Relaxed crystal structures

Cu2ZrTe2Se (C2/m), relaxed in HSE06:
{"group": "C2/m", "cell": {"a": 20.004, "b": 4.051, "c": 7.293, "beta": 97.68}, "sites": [["Cu", "4i", 0.0442, 0, 0.1592], ["Cu", "4i", 0.2878, 0, 0.5727], ["Zr", "4i", 0.3581, 0, 0.9484], ["Te", "4i", 0.2485, 0, 0.2159], ["Te", "4i", 0.4192, 0, 0.631], ["Se", "4i", 0.084, 0, 0.8571]]}

Cu2ZrSe3 (C2/m), relaxed in HSE06:
{"group": "C2/m", "cell": {"a": 19.304, "b": 3.888, "c": 6.906, "beta": 96.18}, "sites": [["Cu", "4i", 0.0442, 0, 0.1624], ["Cu", "4i", 0.2921, 0, 0.5547], ["Zr", "4i", 0.3523, 0, 0.9506], ["Se", "4i", 0.0858, 0, 0.8374], ["Se", "4i", 0.2448, 0, 0.2161], ["Se", "4i", 0.4165, 0, 0.6471]]}

Cu2TeSe3 (Cc), relaxed in HSE06:
{"group": "Cc", "cell": {"a": 6.808, "b": 11.558, "c": 7.746, "beta": 111.13}, "sites": [["Cu", "4a", 0, 0.0549, 0], ["Cu", "4a", 0.048, 0.2689, 0.5199], ["Te", "4a", 0.0113, 0.3649, 0.9847], ["Se", "4a", 0.3771, 0.0523, 0.0651], ["Se", "4a", 0.4063, 0.3922, 0.1587], ["Se", "4a", 0.4251, 0.2852, 0.6875]]}

ZrTeSe (P3m1), relaxed in HSE06:
{"group": "P3m1", "cell": {"a": 3.899, "c": 6.985}, "sites": [["Zr", "1a", 0, 0, 0], ["Te", "1b", "1/3", "2/3", 0.2638], ["Se", "1c", "2/3", "1/3", 0.7907]]}

ZrTeSe (P21/m), relaxed in HSE06:
{"group": "P2_1/m", "cell": {"a": 6.742, "b": 3.902, "c": 7.187, "beta": 92.65}, "sites": [["Zr", "2e", 0.2415, 0.25, 0.5017], ["Te", "2e", 0.5937, 0.25, 0.7504], ["Se", "2e", 0.903, 0.25, 0.2888]]}

ZrTe4 (P4/mcc), relaxed in HSE06:
{"group": "P4/mcc", "cell": {"a": 6.59, "c": 7.33}, "sites": [["Zr", "2a", 0, 0, 0.25], ["Te", "8m", 0.137, 0.3319, 0]]}

Cu4ZrSe4 (I-42m), relaxed in HSE06:
{"group": "I-42m", "cell": {"a": 5.786, "c": 11.52}, "sites": [["Cu", "4c", 0, 0.5, 0], ["Cu", "4e", 0, 0, 0.2485], ["Zr", "2a", 0, 0, 0], ["Se", "8i", 0.248, 0.248, 0.3736]]}
